Relaxed structures from a DFT study of a free-standing (101) film of 7 cation layers cut from non-polar orthorhombic (Pbcn) ZrO2; indexed on a 5.0 × 5.6 × 5.2 Å cell, bare

They can include metastable forms, forms that only their symmetry keeps from distorting, and reference structures, such as a clean host or a free molecule. Many lattices were held, and may come from another functional. Learned potentials proposed many of the starting structures, and made any amorphous part.

A film (28 O and 14 Zr atoms), relaxed in r2SCAN+rVV10:
42
Lattice="5.615 0 0 0 7.2216 0 0 0 25.1" pbc="T T F"
O 2.472 6.7 6.99
O 5.502 6.585 7.057
O 0.373 3.074 7.209
Zr 0.979 1.069 7.363
O 3.028 3.835 7.477
Zr 1.284 4.963 7.542
Zr 3.842 6.718 8.596
O 5.097 1.175 8.738
O 2.394 1.29 8.754
Zr 4.299 3.131 8.825
O 5.147 5.05 9.075
O 2.169 5.51 9.259
O 0.494 3.033 10.435
O 3.268 3.079 10.586
Zr 1.734 1.384 10.737
O 3.462 0.026 10.776
Zr 1.033 4.965 10.862
O 0.579 7.003 11.127
O 5.051 4.963 12.24
O 2.304 4.876 12.434
Zr 4.454 6.946 12.55
Zr 3.881 3.335 12.551
O 2.302 1.796 12.664
O 5.05 1.708 12.861
O 0.577 6.89 13.976
Zr 1.033 1.707 14.238
O 3.46 6.645 14.323
Zr 1.731 5.286 14.359
O 3.264 3.59 14.515
O 0.491 3.638 14.663
O 2.168 1.163 15.842
O 5.145 1.619 16.026
Zr 4.296 3.535 16.277
O 2.387 5.383 16.342
O 5.089 5.492 16.365
Zr 3.839 7.172 16.504
Zr 1.282 1.705 17.56
O 3.023 2.839 17.625
Zr 0.975 5.599 17.736
O 0.369 3.593 17.893
O 5.5 0.083 18.042
O 2.471 7.191 18.11

A film (28 O and 14 Zr atoms), relaxed in r2SCAN+rVV10:
42
Lattice="5.615 0 0 0 7.2216 0 0 0 25.4" pbc="T T F"
O 2.455 6.705 7.023
O 5.487 6.583 7.1
O 0.365 3.075 7.252
Zr 0.966 1.072 7.415
O 3.021 3.849 7.537
Zr 1.274 4.958 7.584
Zr 3.824 6.721 8.613
O 5.08 1.172 8.781
O 2.388 1.299 8.798
Zr 4.291 3.127 8.891
O 5.125 5.062 9.129
O 2.152 5.523 9.301
O 0.534 3.049 10.427
O 3.328 3.035 10.671
O 3.445 0.024 10.808
Zr 1.752 1.422 10.8
Zr 0.991 4.994 10.885
O 0.576 7.036 11.201
O 5.057 4.965 12.323
O 2.274 4.839 12.436
Zr 4.42 6.963 12.556
Zr 3.853 3.357 12.693
O 2.261 1.831 12.751
O 5.007 1.711 12.923
O 0.444 6.859 14.099
Zr 0.989 1.642 14.33
Zr 1.605 5.215 14.342
O 3.303 6.668 14.256
O 3.27 3.734 14.634
O 0.46 3.567 14.76
O 2.343 1.474 15.867
O 5.207 1.353 16.119
O 2.022 5.711 16.303
Zr 3.789 7.002 16.32
Zr 4.013 3.175 16.51
O 4.754 5.179 16.67
Zr 1.281 1.447 17.667
O 2.454 3.42 17.758
Zr 0.872 4.998 17.752
O 3.115 0.565 17.993
O 5.55 3.115 18.007
O 0.568 6.879 18.377

A film (28 O and 14 Zr atoms), relaxed in r2SCAN+rVV10:
42
Lattice="5.615 0 0 0 7.2216 0 0 0 25.3" pbc="T T F"
O 2.875 6.257 6.997
O 5.468 3.576 7.147
O 0.169 7.009 7.096
O 2.369 3.301 7.423
Zr 0.787 1.727 7.498
Zr 1.187 5.223 7.52
O 4.693 1.585 8.56
Zr 3.84 6.912 8.6
Zr 3.933 3.519 8.705
O 2.066 0.996 8.819
O 5.149 5.286 9.078
O 2.363 5.255 9.225
O 0.602 3.06 10.294
O 3.343 2.997 10.594
O 3.45 0.043 10.782
Zr 1.746 1.428 10.814
Zr 1.046 4.972 10.801
O 0.591 7.008 11.1
O 5.105 4.945 12.243
O 2.321 4.825 12.363
Zr 4.484 6.952 12.493
Zr 3.907 3.334 12.592
O 2.361 1.803 12.749
O 5.129 1.715 12.802
O 0.523 6.851 14.02
O 3.39 6.647 14.203
Zr 1.046 1.639 14.291
Zr 1.689 5.21 14.279
O 3.356 3.725 14.556
O 0.543 3.567 14.728
O 2.41 1.458 15.815
O 5.266 1.346 16.054
O 2.092 5.706 16.244
Zr 3.855 6.994 16.279
Zr 4.079 3.176 16.434
O 4.816 5.171 16.613
Zr 1.347 1.441 17.613
O 2.521 3.414 17.69
Zr 0.936 4.987 17.686
O 0.002 3.106 17.943
O 3.172 0.551 17.952
O 0.618 6.872 18.303

A film (28 O and 14 Zr atoms), relaxed in r2SCAN+rVV10:
42
Lattice="5.615 0 0 0 7.2216 0 0 0 25.4" pbc="T T F"
O 0.662 7.011 6.988
O 3.246 6.135 7.24
O 0.102 3.56 7.292
Zr 1.037 1.686 7.567
O 2.623 3.256 7.553
Zr 1.44 5.218 7.625
O 4.918 1.507 8.631
Zr 4.181 3.487 8.818
Zr 3.975 6.891 8.896
O 2.218 0.963 8.985
O 5.368 5.312 9.187
O 2.528 5.219 9.404
O 0.696 3.084 10.466
O 3.493 2.953 10.702
Zr 1.174 5.007 10.937
O 3.536 0.021 10.996
Zr 1.842 1.457 10.957
O 0.684 7.03 11.227
O 5.238 4.95 12.402
O 2.455 4.827 12.499
Zr 4.029 3.334 12.695
Zr 4.62 6.946 12.688
O 2.459 1.837 12.885
O 5.241 1.719 12.977
O 0.679 6.858 14.157
Zr 1.174 1.658 14.445
Zr 1.838 5.21 14.426
O 3.532 6.647 14.38
O 3.493 3.718 14.684
O 0.692 3.581 14.912
O 2.531 1.452 15.975
O 5.376 1.352 16.197
O 2.219 5.706 16.396
Zr 3.976 6.997 16.473
Zr 4.188 3.18 16.567
O 4.924 5.164 16.756
Zr 1.448 1.447 17.759
O 2.63 3.413 17.831
Zr 1.045 4.982 17.82
O 3.261 0.54 18.132
O 0.109 3.106 18.091
O 0.686 6.876 18.412
